Relaxed structures from a DFT study of Mn substituting for Ru at the coincidence interface of RuAl(110) with Ti-terminated TiN(111)

They can include metastable forms and reference structures, such as a clean host or a free molecule. Learned potentials proposed many of the starting structures, and made any amorphous part.

A slab (Al78MnN63Ru77Ti84, net moment 18.2 μB), relaxed in r2SCAN with the first 68 atoms held:
303
Lattice="-2.9827 8.4365 0 -17.8964 -4.2182 0 0 0 33.09" pbc="T T F"
N -14.542 -3.151 12.512
N -12.57 -0.913 12.497
N -15.535 -0.338 12.491
N -18.515 0.248 12.505
N -10.617 1.309 12.548
N -13.598 1.882 12.526
N -16.556 2.457 12.535
N -11.647 4.104 12.512
N -14.607 4.693 12.485
N -3.623 5.074 12.537
N -17.485 -2.55 12.551
N -9.612 -1.518 12.564
N -4.587 0.071 12.612
N -7.617 0.705 12.587
N -2.596 2.283 12.603
N -5.631 2.909 12.602
N -19.497 3.048 12.554
N -8.658 3.514 12.564
N -6.622 5.694 12.595
N -9.627 6.313 12.62
N -4.571 7.875 12.579
Ti -11.995 2.434 13.645
Ti -12.896 -2.577 13.671
Ti -15.791 -1.997 13.681
Ti -18.78 -1.41 13.663
Ti -7.98 -0.923 13.706
Ti -10.929 -0.317 13.71
Ti -13.887 0.222 13.735
Ti -16.855 0.752 13.744
Ti -19.837 1.321 13.712
Ti -8.972 1.828 13.741
Ti -14.958 3.036 13.662
Ti -3.946 3.429 13.73
Ti -17.883 3.623 13.701
Ti -20.792 4.231 13.72
Ti -12.997 5.222 13.688
Ti -4.922 6.165 13.694
Ti -7.95 6.827 13.738
Ti -2.849 0.608 13.771
Ti -5.904 1.201 13.764
Ti -7.011 4.033 13.758
Ti -10.038 4.619 13.76
Ru -15.47 -3.628 15.797
Ru -12.335 0.42 15.821
Ru -9.36 0.365 15.821
Ru -15.378 0.53 15.838
Ru -18.414 0.641 15.845
Ru -15.34 4.634 15.788
Ru -6.486 0.363 15.936
Ru -0.652 0.641 15.897
Ru -12.19 4.625 15.875
Ru -6.302 4.822 15.922
Ru -3.452 4.836 15.864
Al -13.932 -1.593 16.047
Ru -3.638 0.549 16
Ru -9.165 4.659 15.965
Al -10.859 -1.746 16.077
Al -17.003 -1.483 16.068
Al -13.752 2.548 16.07
Al -10.732 2.527 16.069
Al -7.798 2.546 16.138
Al -16.845 2.63 16.089
Al -2.088 2.718 16.123
Al -19.919 2.755 16.115
Al -7.808 -1.767 16.24
Al -4.996 2.647 16.172
Al -4.99 6.977 16.248
Al -7.888 6.814 16.363
Ti -17.89 -4.203 6.53
Ti -12.9 -2.585 6.5
Ti -15.892 -1.993 6.507
Ti -18.882 -1.392 6.531
Ti -7.923 -0.965 6.541
Ti -10.908 -0.364 6.515
Ti -13.898 0.226 6.501
Ti -16.889 0.819 6.508
Ti -19.877 1.419 6.528
Ti -8.919 1.845 6.538
Ti -11.901 2.445 6.516
Ti -14.89 3.04 6.504
Ti -17.882 3.633 6.511
Ti -9.914 4.658 6.541
Ti -12.895 5.257 6.517
Ti -4.961 6.248 6.549
Ti -2.974 0.623 6.55
Ti -5.945 1.236 6.554
Ti -3.969 3.436 6.551
Ti -6.941 4.049 6.556
Ti -7.932 6.863 6.556
N -16.224 -3.674 7.629
N -11.242 -2.048 7.623
N -14.23 -1.455 7.616
N -17.218 -0.861 7.63
N -9.254 0.165 7.648
N -12.239 0.762 7.623
N -15.228 1.354 7.615
N -18.214 1.952 7.63
N -10.25 2.979 7.647
N -13.235 3.574 7.622
N -16.222 4.166 7.615
N -11.243 5.792 7.648
N -6.276 -0.438 7.674
N -1.311 1.149 7.656
N -4.291 1.76 7.676
N -7.271 2.373 7.672
N -2.307 3.96 7.653
N -5.289 4.572 7.675
N -8.266 5.185 7.672
N -3.3 6.775 7.656
N -6.281 7.387 7.677
Ti -14.565 -3.139 8.823
Ti -17.542 -2.546 8.846
Ti -9.59 -1.515 8.845
Ti -12.573 -0.921 8.824
Ti -15.559 -0.326 8.828
Ti -18.543 0.272 8.846
Ti -10.586 1.294 8.848
Ti -13.571 1.888 8.825
Ti -16.552 2.481 8.828
Ti -19.532 3.083 8.848
Ti -14.569 4.705 8.827
Ti -4.623 0.086 8.899
Ti -7.605 0.695 8.877
Ti -2.628 2.278 8.875
Ti -5.613 2.891 8.889
Ti -8.599 3.507 8.881
Ti -11.586 4.111 8.85
Ti -3.628 5.094 8.871
Ti -6.613 5.707 8.885
Ti -9.594 6.317 8.874
Ti -4.621 7.908 8.875
N -12.906 -2.599 10.071
N -15.878 -2.01 10.081
N -18.864 -1.41 10.103
N -7.937 -0.978 10.125
N -10.921 -0.377 10.089
N -13.901 0.212 10.071
N -2.961 0.61 10.137
N -16.877 0.803 10.078
N -5.95 1.226 10.148
N -19.859 1.403 10.101
N -8.936 1.835 10.119
N -11.922 2.431 10.083
N -14.906 3.019 10.069
N -3.962 3.416 10.127
N -17.876 3.614 10.081
N -6.954 4.036 10.137
N -20.852 4.217 10.105
N -9.935 4.65 10.119
N -12.913 5.249 10.086
N -4.951 6.236 10.129
N -7.938 6.85 10.146
Ti -16.206 -3.687 11.349
Ti -11.242 -2.051 11.326
Ti -14.215 -1.462 11.312
Ti -17.205 -0.879 11.325
Ti -12.261 0.762 11.334
Ti -15.223 1.345 11.343
Ti -10.28 2.971 11.347
Ti -13.266 3.564 11.31
Ti -16.226 4.158 11.315
Ti -6.28 -0.448 11.389
Ti -9.279 0.17 11.362
Ti -1.287 1.131 11.378
Ti -4.27 1.754 11.418
Ti -18.197 1.917 11.35
Ti -7.277 2.36 11.392
Ti -2.31 3.938 11.36
Ti -5.303 4.562 11.386
Ti -8.296 5.195 11.406
Ti -11.267 5.785 11.373
Ti -3.272 6.752 11.365
Ti -6.266 7.378 11.399
Al -16.869 4.732 18.05
Al -16.9 -3.652 18.092
Ru -15.397 -1.581 18.091
Ru -12.377 -1.642 18.079
Ru -18.389 -1.537 18.135
Al -10.865 0.448 18.069
Al -16.88 0.544 18.075
Al -13.863 0.482 18.06
Ru -15.349 2.602 18.097
Ru -12.339 2.56 18.105
Ru -9.368 2.568 18.143
Ru -18.372 2.663 18.111
Al -13.844 4.672 18.058
Al -10.842 4.656 18.149
Al -1.972 4.784 18.105
Ru -9.387 -1.674 18.151
Al -7.919 0.464 18.152
Al -4.967 0.514 18.223
Al -1.99 0.569 18.172
Ru -6.416 2.605 18.184
Ru -3.457 2.658 18.177
Al -7.854 4.699 18.206
Al -4.91 4.752 18.171
Ru -3.454 6.901 18.182
Ru -9.395 6.784 18.277
Ru -6.408 6.864 18.28
Al -16.873 -1.583 20.236
Al -13.871 -1.607 20.196
Al -10.9 -1.627 20.236
Ru -18.355 0.535 20.224
Ru -15.37 0.507 20.202
Ru -12.377 0.486 20.199
Ru -9.41 0.479 20.239
Ru -0.457 0.539 20.249
Al -16.862 2.625 20.218
Al -13.866 2.596 20.215
Al -10.88 2.591 20.247
Ru -18.355 4.743 20.207
Ru -15.364 4.712 20.189
Ru -12.386 4.691 20.224
Al -7.935 -1.629 20.312
Ru -6.435 0.492 20.286
Ru -3.438 0.529 20.296
Al -19.838 2.644 20.267
Al -7.91 2.598 20.288
Al -4.935 2.624 20.289
Al -1.945 2.643 20.277
Ru -9.391 4.699 20.277
Ru -6.405 4.727 20.29
Ru -3.427 4.751 20.266
Al -4.906 6.855 20.337
Al -7.905 6.832 20.358
Ru -15.345 -1.597 22.317
Ru -12.389 -1.61 22.345
Al -16.867 0.509 22.337
Al -13.868 0.507 22.31
Al -10.899 0.496 22.339
Ru -15.369 2.61 22.329
Ru -12.381 2.606 22.341
Al -16.853 4.72 22.315
Al -13.883 4.711 22.323
Al -16.861 -3.694 22.356
Ru -18.348 -1.589 22.38
Ru -9.421 -1.617 22.38
Al -7.926 0.495 22.373
Al -4.94 0.501 22.385
Al -1.925 0.521 22.391
Ru -18.349 2.624 22.357
Ru -9.402 2.606 22.382
Ru -6.421 2.614 22.407
Ru -3.454 2.621 22.376
Al -10.902 4.712 22.351
Al -7.906 4.722 22.385
Al -4.92 4.737 22.385
Al -1.929 4.732 22.375
Ru -9.416 6.823 22.409
Ru -6.409 6.841 22.42
Ru -3.416 6.848 22.402
Al -16.787 -1.6 24.384
Ru -15.351 0.512 24.416
Ru -12.388 0.504 24.431
Al -13.871 2.615 24.428
Al -2 2.623 24.418
Ru -18.335 4.719 24.429
Ru -15.364 4.718 24.426
Ru -12.389 4.718 24.44
Al -13.879 -1.608 24.46
Al -10.911 -1.606 24.476
Al -7.924 -1.605 24.49
Ru -18.338 0.467 24.541
Ru -9.414 0.501 24.457
Ru -6.429 0.504 24.475
Ru -3.446 0.507 24.47
Al -19.828 2.62 24.505
Al -16.848 2.611 24.453
Al -10.903 2.608 24.464
Al -7.913 2.612 24.503
Al -4.922 2.62 24.515
Ru -9.415 4.716 24.463
Ru -6.423 4.725 24.48
Ru -3.435 4.737 24.467
Al -7.921 6.83 24.497
Al -4.922 6.843 24.511
Ru -0.446 0.563 24.561
Ru -15.445 -1.612 26.546
Al -13.881 0.491 26.518
Al -10.919 0.502 26.535
Al -16.731 0.582 26.534
Ru -12.403 2.616 26.547
Ru -15.316 2.655 26.542
Al -16.853 4.732 26.526
Al -10.91 4.727 26.542
Al -13.866 4.757 26.523
Al -16.752 -3.813 26.557
Mn -18.33 -1.607 26.61
Ru -12.401 -1.605 26.563
Ru -9.41 -1.593 26.57
Al -2.05 0.425 26.568
Al -7.918 0.509 26.553
Al -4.927 0.516 26.559
Ru -18.29 2.591 26.577
Ru -9.429 2.603 26.573
Ru -6.419 2.614 26.598
Ru -3.345 2.625 26.586
Al -7.941 4.697 26.554
Al -4.92 4.717 26.565
Al -2.014 4.819 26.564
Ru -9.41 6.831 26.583
Ru -6.463 6.792 26.593
Ru -3.46 6.857 26.603

A slab (Al78MnN63Ru77Ti84, net moment 18.8 μB), relaxed in r2SCAN with the first 68 atoms held:
303
Lattice="-2.9827 8.4365 0 -17.8964 -4.2182 0 0 0 33.09" pbc="T T F"
N -14.542 -3.151 12.512
N -12.57 -0.913 12.497
N -15.535 -0.338 12.491
N -18.515 0.248 12.505
N -10.617 1.309 12.548
N -13.598 1.882 12.526
N -16.556 2.457 12.535
N -11.647 4.104 12.512
N -14.607 4.693 12.485
N -3.623 5.074 12.537
N -17.485 -2.55 12.551
N -9.612 -1.518 12.564
N -4.587 0.071 12.612
N -7.617 0.705 12.587
N -2.596 2.283 12.603
N -5.631 2.909 12.602
N -19.497 3.048 12.554
N -8.658 3.514 12.564
N -6.622 5.694 12.595
N -9.627 6.313 12.62
N -4.571 7.875 12.579
Ti -11.995 2.434 13.645
Ti -12.896 -2.577 13.671
Ti -15.791 -1.997 13.681
Ti -18.78 -1.41 13.663
Ti -7.98 -0.923 13.706
Ti -10.929 -0.317 13.71
Ti -13.887 0.222 13.735
Ti -16.855 0.752 13.744
Ti -19.837 1.321 13.712
Ti -8.972 1.828 13.741
Ti -14.958 3.036 13.662
Ti -3.946 3.429 13.73
Ti -17.883 3.623 13.701
Ti -20.792 4.231 13.72
Ti -12.997 5.222 13.688
Ti -4.922 6.165 13.694
Ti -7.95 6.827 13.738
Ti -2.849 0.608 13.771
Ti -5.904 1.201 13.764
Ti -7.011 4.033 13.758
Ti -10.038 4.619 13.76
Ru -15.47 -3.628 15.797
Ru -12.335 0.42 15.821
Ru -9.36 0.365 15.821
Ru -15.378 0.53 15.838
Ru -18.414 0.641 15.845
Ru -15.34 4.634 15.788
Ru -6.486 0.363 15.936
Ru -0.652 0.641 15.897
Ru -12.19 4.625 15.875
Ru -6.302 4.822 15.922
Ru -3.452 4.836 15.864
Al -13.932 -1.593 16.047
Ru -3.638 0.549 16
Ru -9.165 4.659 15.965
Al -10.859 -1.746 16.077
Al -17.003 -1.483 16.068
Al -13.752 2.548 16.07
Al -10.732 2.527 16.069
Al -7.798 2.546 16.138
Al -16.845 2.63 16.089
Al -2.088 2.718 16.123
Al -19.919 2.755 16.115
Al -7.808 -1.767 16.24
Al -4.996 2.647 16.172
Al -4.99 6.977 16.248
Al -7.888 6.814 16.363
Ti -17.89 -4.203 6.53
Ti -12.9 -2.586 6.5
Ti -15.892 -1.993 6.507
Ti -18.881 -1.392 6.53
Ti -7.923 -0.965 6.54
Ti -10.908 -0.364 6.514
Ti -13.898 0.226 6.501
Ti -16.889 0.818 6.508
Ti -19.877 1.419 6.528
Ti -8.919 1.845 6.538
Ti -11.9 2.445 6.515
Ti -14.89 3.04 6.503
Ti -17.882 3.633 6.51
Ti -9.914 4.658 6.54
Ti -12.895 5.257 6.516
Ti -4.96 6.247 6.549
Ti -2.974 0.623 6.55
Ti -5.944 1.236 6.554
Ti -3.969 3.436 6.551
Ti -6.941 4.049 6.555
Ti -7.932 6.863 6.555
N -16.224 -3.674 7.628
N -11.242 -2.048 7.623
N -14.23 -1.455 7.616
N -17.217 -0.861 7.63
N -9.254 0.165 7.648
N -12.239 0.762 7.622
N -15.227 1.354 7.615
N -18.213 1.951 7.629
N -10.25 2.979 7.647
N -13.235 3.574 7.621
N -16.222 4.166 7.615
N -11.243 5.792 7.647
N -6.275 -0.439 7.674
N -1.311 1.149 7.656
N -4.291 1.76 7.676
N -7.271 2.373 7.672
N -2.307 3.96 7.653
N -5.289 4.572 7.674
N -8.266 5.185 7.672
N -3.3 6.775 7.655
N -6.281 7.387 7.677
Ti -14.565 -3.139 8.822
Ti -17.542 -2.546 8.845
Ti -9.59 -1.515 8.845
Ti -12.573 -0.921 8.824
Ti -15.559 -0.326 8.828
Ti -18.543 0.272 8.846
Ti -10.586 1.294 8.847
Ti -13.571 1.888 8.825
Ti -16.552 2.481 8.828
Ti -19.532 3.083 8.848
Ti -11.586 4.111 8.85
Ti -14.569 4.705 8.826
Ti -4.623 0.086 8.898
Ti -7.605 0.695 8.877
Ti -2.628 2.278 8.874
Ti -5.613 2.891 8.889
Ti -8.599 3.507 8.881
Ti -3.628 5.094 8.87
Ti -6.613 5.707 8.885
Ti -9.594 6.317 8.873
Ti -4.621 7.908 8.875
N -12.906 -2.599 10.071
N -15.878 -2.01 10.081
N -18.864 -1.41 10.102
N -7.937 -0.978 10.124
N -10.921 -0.377 10.089
N -13.901 0.212 10.071
N -2.961 0.61 10.137
N -16.877 0.803 10.078
N -5.95 1.226 10.148
N -19.859 1.403 10.1
N -8.936 1.835 10.118
N -11.922 2.431 10.082
N -14.905 3.019 10.069
N -3.962 3.416 10.127
N -17.876 3.614 10.081
N -6.954 4.036 10.137
N -20.851 4.217 10.106
N -9.935 4.65 10.119
N -12.913 5.249 10.086
N -4.95 6.236 10.128
N -7.938 6.85 10.146
Ti -16.206 -3.686 11.349
Ti -11.242 -2.051 11.326
Ti -14.215 -1.462 11.312
Ti -17.205 -0.879 11.325
Ti -12.261 0.762 11.333
Ti -15.223 1.345 11.342
Ti -10.28 2.971 11.346
Ti -13.266 3.564 11.31
Ti -16.226 4.158 11.315
Ti -6.28 -0.448 11.389
Ti -9.279 0.17 11.362
Ti -1.287 1.131 11.378
Ti -4.27 1.754 11.418
Ti -18.197 1.917 11.35
Ti -7.277 2.36 11.392
Ti -2.309 3.938 11.36
Ti -5.303 4.562 11.386
Ti -8.296 5.195 11.406
Ti -11.267 5.785 11.373
Ti -3.272 6.752 11.365
Ti -6.266 7.378 11.399
Al -16.866 4.732 18.047
Al -16.898 -3.65 18.085
Ru -15.393 -1.577 18.087
Ru -12.378 -1.639 18.081
Ru -18.39 -1.537 18.133
Al -10.864 0.449 18.073
Al -16.879 0.545 18.071
Al -13.859 0.484 18.059
Ru -15.347 2.603 18.096
Ru -12.337 2.563 18.109
Ru -9.369 2.566 18.144
Ru -18.371 2.663 18.111
Al -13.848 4.674 18.053
Al -1.974 4.784 18.1
Ru -9.384 -1.67 18.154
Al -7.916 0.464 18.159
Al -4.972 0.511 18.224
Al -1.992 0.568 18.17
Ru -6.416 2.602 18.188
Ru -3.459 2.653 18.174
Al -10.838 4.657 18.15
Al -7.857 4.697 18.208
Al -4.906 4.751 18.159
Ru -3.454 6.902 18.182
Ru -9.394 6.785 18.277
Ru -6.411 6.862 18.283
Al -16.863 -1.58 20.226
Al -13.876 -1.604 20.204
Al -10.899 -1.622 20.238
Ru -18.355 0.532 20.217
Ru -15.366 0.51 20.197
Ru -12.377 0.487 20.201
Ru -9.407 0.479 20.242
Ru -0.453 0.542 20.242
Al -16.856 2.626 20.214
Al -13.865 2.598 20.218
Ru -18.351 4.744 20.198
Ru -15.364 4.715 20.193
Ru -12.395 4.694 20.21
Al -7.921 -1.629 20.326
Ru -6.435 0.493 20.293
Ru -3.443 0.524 20.292
Al -19.838 2.643 20.261
Al -10.875 2.593 20.261
Al -7.916 2.599 20.299
Al -4.928 2.619 20.3
Al -1.953 2.64 20.271
Ru -9.392 4.697 20.28
Ru -6.391 4.727 20.274
Ru -3.43 4.747 20.261
Al -4.907 6.857 20.334
Al -7.917 6.828 20.371
Al -16.849 -3.7 22.334
Ru -15.366 -1.596 22.333
Ru -12.391 -1.607 22.341
Al -16.857 0.514 22.318
Al -13.877 0.505 22.312
Al -10.897 0.505 22.343
Ru -18.342 2.624 22.349
Ru -15.368 2.617 22.334
Ru -12.389 2.601 22.346
Al -16.858 4.728 22.312
Al -13.873 4.715 22.336
Al -10.943 4.71 22.31
Al -7.865 4.717 22.343
Ru -18.342 -1.591 22.358
Ru -9.419 -1.611 22.375
Al -7.924 0.494 22.383
Al -4.933 0.494 22.394
Al -1.933 0.516 22.37
Ru -9.403 2.65 22.433
Ru -6.416 2.607 22.399
Ru -3.432 2.62 22.395
Al -4.924 4.728 22.395
Al -1.935 4.733 22.353
Ru -6.406 6.84 22.42
Ru -3.418 6.843 22.395
Ru -9.41 6.774 22.471
Al -16.849 -1.599 24.447
Al -13.889 -1.611 24.442
Ru -18.338 0.512 24.444
Ru -15.369 0.511 24.423
Ru -12.408 0.479 24.439
Al -16.855 2.621 24.441
Al -13.877 2.62 24.441
Ru -18.344 4.728 24.434
Ru -15.376 4.724 24.425
Al -10.894 -1.609 24.463
Al -7.992 -1.546 24.503
Ru -9.426 0.532 24.466
Ru -6.411 0.475 24.486
Ru -3.413 0.538 24.483
Ru -0.436 0.512 24.455
Al -19.823 2.617 24.471
Al -10.97 2.564 24.474
Al -7.85 2.557 24.502
Al -4.936 2.62 24.497
Al -1.921 2.629 24.475
Ru -12.339 4.72 24.46
Ru -6.466 4.72 24.494
Ru -3.419 4.726 24.468
Al -4.917 6.832 24.503
Al -7.838 6.882 24.52
Mn -9.41 4.723 24.564
Al -16.838 -3.716 26.537
Ru -15.371 -1.604 26.548
Ru -12.393 -1.575 26.542
Al -16.849 0.508 26.526
Al -13.903 0.502 26.529
Al -7.925 0.508 26.549
Al -10.898 0.569 26.544
Ru -15.379 2.617 26.538
Ru -9.408 2.758 26.491
Al -16.849 4.739 26.523
Al -13.907 4.736 26.517
Al -1.929 4.714 26.546
Ru -9.419 6.692 26.504
Ru -18.323 -1.6 26.562
Ru -9.46 -1.578 26.595
Al -4.94 0.446 26.568
Al -1.905 0.508 26.562
Ru -18.33 2.617 26.557
Ru -12.446 2.607 26.569
Ru -6.382 2.591 26.611
Ru -3.424 2.588 26.572
Al -4.898 4.717 26.552
Ru -6.365 6.844 26.612
Ru -3.403 6.834 26.576
Al -11.048 4.725 26.686
Al -7.777 4.729 26.699
